Relaxed surfaces of MgIn2Te2O10 (P42/mnm)

Miller indices refer to the conventional cell with roughly a = 4.7 Å, c = 15.6 Å. A slab's termination, or an adsorbate's site, needn't be the most stable one. Unless it was free, the lattice is the bulk crystal's, which may come from another functional.

A (110) slab (16 In, 8 Mg, 80 O and 16 Te atoms), relaxed in r2SCAN+rVV10:
120
Lattice="6.6524 0 0 0 15.6184 0 0 0 28.0928" pbc="T T F"
O 0 6.22 7.175
O 0 9.399 7.175
O 3.326 0 7.572
O 3.326 3 7.663
O 3.326 12.619 7.663
O 1.371 1.473 8.794
Te 3.326 1.522 8.793
O 5.281 1.473 8.794
O 1.371 14.146 8.794
Te 3.326 14.097 8.793
O 5.281 14.146 8.794
In 0 3.053 8.977
Te 0 6.262 8.953
Te 0 9.357 8.953
In 0 12.566 8.977
Mg 0 0 9.053
In 3.326 4.547 9.137
O 1.285 4.758 9.091
O 5.367 4.758 9.091
O 1.344 7.809 9.086
O 5.308 7.809 9.086
O 1.285 10.86 9.091
O 5.367 10.86 9.091
In 3.326 11.072 9.137
Mg 3.326 7.809 9.552
O 3.326 0 10.1
O 3.326 2.787 10.276
O 3.326 12.831 10.276
O 3.326 6.187 10.55
O 3.326 9.431 10.55
O 0 6.313 10.883
O 0 9.306 10.883
O 0 0 11.104
O 0 2.928 11.085
O 0 12.69 11.085
Mg 3.326 0 12.257
In 0 4.729 12.294
Mg 0 7.809 12.273
In 0 10.889 12.294
Te 0 1.528 12.384
O 1.895 1.456 12.376
O 4.758 1.456 12.376
In 3.326 3.018 12.375
O 2.085 7.809 12.36
O 4.567 7.809 12.36
In 3.326 12.601 12.375
Te 0 14.09 12.384
O 1.895 14.162 12.376
O 4.758 14.162 12.376
O 2.076 4.803 12.451
O 4.577 4.803 12.451
Te 3.326 6.239 12.465
Te 3.326 9.379 12.465
O 2.076 10.815 12.451
O 4.577 10.815 12.451
O 0 0 13.645
O 0 2.978 13.615
O 0 12.641 13.615
O 0 6.344 13.748
O 0 9.275 13.748
O 3.326 6.344 14.345
O 3.326 9.275 14.345
O 3.326 0 14.448
O 3.326 2.978 14.478
O 3.326 12.641 14.478
O 1.251 4.803 15.642
O 5.402 4.803 15.642
Te 0 6.239 15.628
Te 0 9.379 15.628
O 1.251 10.815 15.642
O 5.402 10.815 15.642
O 1.432 1.456 15.717
Te 3.326 1.528 15.709
O 5.221 1.456 15.717
In 0 3.018 15.718
O 1.241 7.809 15.733
O 5.412 7.809 15.733
In 0 12.601 15.718
Te 3.326 14.09 15.709
O 1.432 14.162 15.717
O 5.221 14.162 15.717
Mg 0 0 15.835
In 3.326 4.729 15.799
Mg 3.326 7.809 15.819
In 3.326 10.889 15.799
O 3.326 0 16.988
O 3.326 2.928 17.008
O 3.326 12.69 17.008
O 3.326 6.313 17.21
O 3.326 9.306 17.21
O 0 6.187 17.542
O 0 9.431 17.542
O 0 2.787 17.817
O 0 12.831 17.817
O 0 0 17.992
Mg 0 7.809 18.541
Mg 3.326 0 19.04
In 0 4.547 18.956
O 2.041 4.758 19.002
O 4.611 4.758 19.002
O 1.982 7.809 19.006
O 4.67 7.809 19.006
O 2.041 10.86 19.002
O 4.611 10.86 19.002
In 0 11.072 18.956
In 3.326 3.053 19.116
Te 3.326 6.262 19.14
Te 3.326 9.357 19.14
In 3.326 12.566 19.116
Te 0 1.522 19.3
O 1.955 1.473 19.299
O 4.698 1.473 19.299
Te 0 14.097 19.3
O 1.955 14.146 19.299
O 4.698 14.146 19.299
O 0 3 20.43
O 0 12.619 20.43
O 0 0 20.521
O 3.326 6.22 20.917
O 3.326 9.399 20.917

A (103) slab (12 In, 6 Mg, 60 O and 12 Te atoms), relaxed in r2SCAN+rVV10:
90
Lattice="4.7039 0 0 0 21.0494 0 0 0 24.8053" pbc="T T F"
O 3.651 4.77 6.993
O 3.405 15.295 6.993
O 3.915 2.176 7.694
In 2.605 6.383 7.684
O 3.141 12.701 7.694
In 4.451 16.908 7.684
O 1.53 8.159 7.875
O 0.822 18.684 7.875
Te 4.673 3.726 8.272
Te 2.383 14.251 8.272
O 0.997 5.36 8.5
O 3.618 9.791 8.537
O 1.355 15.884 8.5
O 3.438 20.315 8.537
Mg 2.638 1.006 8.862
Mg 4.418 11.531 8.862
O 1.462 2.818 9.026
O 0.89 13.343 9.026
O 3.304 7.191 9.452
Te 2.333 8.882 9.476
O 3.752 17.716 9.452
Te 0.019 19.407 9.476
O 3.835 4.349 9.835
O 3.22 14.873 9.835
O 0.986 0.105 9.894
O 1.366 10.63 9.894
In 0.148 6.202 10.398
In 2.204 16.726 10.398
O 3.492 1.544 10.59
O 1.037 8.069 10.626
O 3.563 12.069 10.59
O 1.315 18.594 10.626
In 2.416 3.33 10.974
In 4.64 13.854 10.974
O 3.193 9.46 11.26
O 3.863 19.985 11.26
Te 0.098 0.607 11.615
O 1.546 5.226 11.559
Te 2.254 11.131 11.615
O 0.806 15.75 11.559
O 0.957 2.291 11.966
O 1.395 12.816 11.966
O 3.784 6.644 12.21
O 3.272 17.169 12.21
Mg 0 8.435 12.403
Mg 2.352 18.96 12.403
O 0.92 10.226 12.595
O 1.432 20.751 12.595
O 3.309 4.054 12.84
O 3.747 14.579 12.84
O 3.898 1.12 13.246
Te 2.45 5.739 13.19
O 3.157 11.645 13.246
Te 4.606 16.264 13.19
O 1.511 7.41 13.546
O 0.841 17.935 13.546
In 0.064 3.016 13.832
In 2.288 13.54 13.832
O 1.14 4.801 14.215
O 3.667 8.801 14.18
O 1.212 15.326 14.215
O 3.389 19.326 14.18
In 2.5 0.144 14.408
In 4.556 10.669 14.408
O 3.338 6.24 14.911
O 3.718 16.765 14.911
O 1.483 1.997 14.97
O 0.868 12.522 14.97
Te 2.371 7.988 15.329
Te 4.685 18.513 15.329
O 1.4 9.679 15.354
O 0.952 20.204 15.354
O 3.814 3.528 15.779
O 3.242 14.052 15.779
Mg 0.286 5.339 15.944
Mg 2.066 15.864 15.944
O 3.349 0.986 16.305
O 1.086 7.079 16.268
O 3.707 11.511 16.305
O 1.266 17.604 16.268
Te 2.321 2.619 16.534
Te 0.031 13.144 16.534
O 3.174 8.711 16.931
O 3.882 19.236 16.931
O 1.563 4.169 17.112
In 2.099 10.487 17.121
O 0.789 14.694 17.112
In 0.253 21.012 17.121
O 1.299 1.576 17.812
O 1.053 12.1 17.812

A (105) slab (16 In, 8 Mg, 80 O and 16 Te atoms), relaxed in r2SCAN+rVV10 with the first 48 atoms held:
120
Lattice="4.7039 0 0 0 28.2331 0 0 0 24.032" pbc="T T F"
O 3.233 4.304 10.03
O 3.686 6.973 10.044
O 3.823 18.421 10.03
O 3.37 21.09 10.044
In 2.352 0.133 10.659
Te 2.352 5.831 10.737
Mg 0 8.64 10.715
Te 2.352 11.449 10.693
In 0 14.25 10.659
Te 0 19.948 10.737
Mg 2.352 22.757 10.715
Te 0 25.565 10.693
In 0 3.03 10.77
In 2.352 17.147 10.77
O 1.018 10.307 11.386
O 1.471 12.976 11.4
O 1.334 24.424 11.386
O 0.881 27.092 11.4
O 1.018 4.75 11.52
O 1.472 7.414 11.529
O 1.334 18.866 11.52
O 0.88 21.53 11.529
O 1.471 1.854 11.658
O 0.881 15.97 11.658
O 3.233 11.508 12.374
O 3.823 25.624 12.374
O 3.232 5.948 12.503
O 3.686 8.612 12.512
O 3.824 20.064 12.503
O 3.37 22.728 12.512
O 3.233 0.386 12.632
O 3.686 3.054 12.646
O 3.823 14.502 12.632
O 3.37 17.171 12.646
Te 2.352 1.913 13.339
Mg 0 4.721 13.317
Te 2.352 7.53 13.295
In 0 10.331 13.262
Te 0 16.029 13.339
Mg 2.352 18.838 13.317
Te 0 21.647 13.295
In 2.352 24.448 13.262
In 2.352 13.228 13.373
In 0 27.345 13.373
O 1.018 6.388 13.988
O 1.471 9.057 14.002
O 1.334 20.505 13.988
O 0.881 23.174 14.002
O 3.879 5.238 7.042
O 3.177 19.355 7.042
O 3.542 2.253 7.229
O 3.513 16.37 7.229
O 3.461 10.845 7.26
O 2.957 13.756 7.292
O 3.595 24.962 7.26
O 4.099 27.872 7.292
O 3.043 8.159 7.351
O 4.013 22.275 7.351
In 2.589 4.016 7.977
Mg 4.349 12.513 8.022
In 4.466 18.133 7.977
Mg 2.707 26.629 8.022
Te 0.019 1.141 8.138
In 4.528 6.803 8.1
Te 2.333 15.257 8.138
In 2.528 20.92 8.1
Te 2.407 9.662 8.19
Te 4.649 23.779 8.19
O 1.57 0.115 8.658
O 1.01 2.757 8.72
O 0.832 8.717 8.706
O 0.782 14.231 8.658
O 1.342 16.873 8.72
O 1.52 22.833 8.706
O 1.427 11.307 8.931
O 0.925 25.424 8.931
O 1.478 5.794 9.028
O 0.874 19.91 9.028
O 3.974 1.236 9.882
O 3.225 9.813 9.943
O 3.695 12.501 9.907
O 3.082 15.352 9.882
O 3.831 23.93 9.943
O 3.361 26.618 9.907
O 1.009 0.86 14.125
O 1.479 3.548 14.089
O 1.343 14.977 14.125
O 0.873 17.665 14.089
O 0.73 12.126 14.15
O 1.622 26.242 14.15
O 3.226 7.568 15.004
O 3.83 21.684 15.004
O 3.277 2.054 15.101
O 3.779 16.171 15.101
O 3.872 4.645 15.326
O 3.694 10.605 15.312
O 3.183 18.761 15.326
O 3.362 24.721 15.312
O 3.134 13.247 15.374
O 3.922 27.363 15.374
Te 2.297 3.699 15.842
Te 0.055 17.816 15.842
In 0.176 6.558 15.932
Te 4.685 12.221 15.894
In 2.176 20.675 15.932
Te 2.371 26.337 15.894
Mg 0.355 0.849 16.01
Mg 1.997 14.965 16.01
In 2.115 9.345 16.055
In 0.237 23.462 16.055
O 1.661 5.203 16.681
O 0.605 13.722 16.74
O 0.691 19.319 16.681
O 1.747 27.839 16.74
O 1.243 2.516 16.772
O 1.162 11.108 16.803
O 1.109 16.633 16.772
O 1.19 25.225 16.803
O 0.825 8.123 16.99
O 1.527 22.24 16.99

A (110) slab (24 In, 12 Mg, 120 O and 24 Te atoms), relaxed in r2SCAN+rVV10 with the first 60 atoms held:
180
Lattice="6.6524 0 0 0 15.6184 0 0 0 34.7452" pbc="T T F"
O 3.326 6.328 14.27
O 3.326 9.29 14.27
O 3.326 0 14.465
O 3.326 2.969 14.464
O 3.326 12.65 14.464
Mg 0 0 15.71
O 1.439 1.481 15.71
Te 3.326 1.535 15.71
O 5.213 1.481 15.71
In 0 3.057 15.71
O 1.246 4.84 15.71
In 3.326 4.752 15.71
O 5.406 4.84 15.71
Te 0 6.274 15.71
O 1.245 7.809 15.71
Mg 3.326 7.809 15.71
O 5.408 7.809 15.71
Te 0 9.345 15.71
O 1.246 10.778 15.71
O 5.406 10.778 15.71
In 3.326 10.866 15.71
In 0 12.561 15.71
O 1.439 14.137 15.71
Te 3.326 14.083 15.71
O 5.213 14.137 15.71
O 3.326 0 16.954
O 3.326 2.969 16.955
O 3.326 12.65 16.955
O 3.326 6.328 17.149
O 3.326 9.29 17.149
O 0 6.328 17.597
O 0 9.29 17.597
O 0 0 17.791
O 0 2.969 17.79
O 0 12.65 17.79
Mg 3.326 0 19.036
Te 0 1.535 19.036
O 1.887 1.481 19.036
O 4.765 1.481 19.036
In 3.326 3.057 19.036
In 0 4.752 19.036
O 2.08 4.84 19.036
O 4.572 4.84 19.036
Te 3.326 6.274 19.036
Mg 0 7.809 19.036
O 2.082 7.809 19.036
O 4.571 7.809 19.036
Te 3.326 9.345 19.036
O 2.08 10.778 19.036
O 4.572 10.778 19.036
In 0 10.866 19.036
In 3.326 12.561 19.036
Te 0 14.083 19.036
O 1.887 14.137 19.036
O 4.765 14.137 19.036
O 0 0 20.28
O 0 2.969 20.282
O 0 12.65 20.282
O 0 6.328 20.475
O 0 9.29 20.475
O 0 6.216 7.18
O 0 9.403 7.18
O 3.326 0 7.56
O 3.326 2.99 7.641
O 3.326 12.629 7.641
O 1.371 1.473 8.786
Te 3.326 1.519 8.782
O 5.281 1.473 8.786
O 1.371 14.146 8.786
Te 3.326 14.099 8.782
O 5.281 14.146 8.786
Mg 0 0 9.041
In 0 3.054 8.975
Te 0 6.261 8.958
Te 0 9.358 8.958
In 0 12.564 8.975
In 3.326 4.539 9.103
O 1.286 4.756 9.088
O 5.367 4.756 9.088
O 1.341 7.809 9.078
O 5.311 7.809 9.078
O 1.286 10.862 9.088
O 5.367 10.862 9.088
In 3.326 11.08 9.103
Mg 3.326 7.809 9.487
O 3.326 0 10.091
O 3.326 2.787 10.259
O 3.326 12.831 10.259
O 3.326 6.194 10.492
O 3.326 9.424 10.492
O 0 6.318 10.889
O 0 9.3 10.889
O 0 0 11.093
O 0 2.941 11.083
O 0 12.677 11.083
Mg 3.326 0 12.268
In 0 4.749 12.32
Mg 0 7.809 12.325
O 2.086 7.809 12.316
O 4.567 7.809 12.316
In 0 10.87 12.32
Te 0 1.536 12.366
O 1.893 1.456 12.367
O 4.759 1.456 12.367
In 3.326 3.016 12.357
O 2.078 4.802 12.401
O 4.574 4.802 12.401
Te 3.326 6.239 12.396
Te 3.326 9.379 12.396
O 2.078 10.816 12.401
O 4.574 10.816 12.401
In 3.326 12.603 12.357
Te 0 14.083 12.366
O 1.893 14.163 12.367
O 4.759 14.163 12.367
O 0 0 13.624
O 0 2.981 13.61
O 0 12.638 13.61
O 0 6.33 13.799
O 0 9.288 13.799
O 3.326 6.33 20.947
O 3.326 9.288 20.947
O 3.326 0 21.122
O 3.326 2.981 21.135
O 3.326 12.638 21.135
O 1.248 4.802 22.344
O 5.404 4.802 22.344
Te 0 6.239 22.349
Te 0 9.379 22.349
O 1.248 10.816 22.344
O 5.404 10.816 22.344
O 1.433 1.456 22.378
Te 3.326 1.536 22.379
O 5.219 1.456 22.378
In 0 3.016 22.389
In 3.326 4.749 22.425
O 1.241 7.809 22.429
Mg 3.326 7.809 22.42
O 5.412 7.809 22.429
In 3.326 10.87 22.425
In 0 12.603 22.389
Te 3.326 14.083 22.379
O 1.433 14.163 22.378
O 5.219 14.163 22.378
Mg 0 0 22.478
O 3.326 0 23.652
O 3.326 2.941 23.662
O 3.326 12.677 23.662
O 3.326 6.318 23.857
O 3.326 9.3 23.857
O 0 6.194 24.253
O 0 9.424 24.253
O 0 2.787 24.486
O 0 12.831 24.486
O 0 0 24.654
Mg 0 7.809 25.259
In 0 4.539 25.642
In 0 11.08 25.642
Mg 3.326 0 25.704
O 2.041 4.756 25.657
O 4.612 4.756 25.657
O 1.985 7.809 25.667
O 4.667 7.809 25.667
O 2.041 10.862 25.657
O 4.612 10.862 25.657
In 3.326 3.054 25.77
Te 3.326 6.261 25.787
Te 3.326 9.358 25.787
In 3.326 12.564 25.77
Te 0 1.519 25.963
O 1.955 1.473 25.959
O 4.697 1.473 25.959
Te 0 14.099 25.963
O 1.955 14.146 25.959
O 4.697 14.146 25.959
O 0 2.99 27.104
O 0 12.629 27.104
O 0 0 27.185
O 3.326 6.216 27.565
O 3.326 9.403 27.565
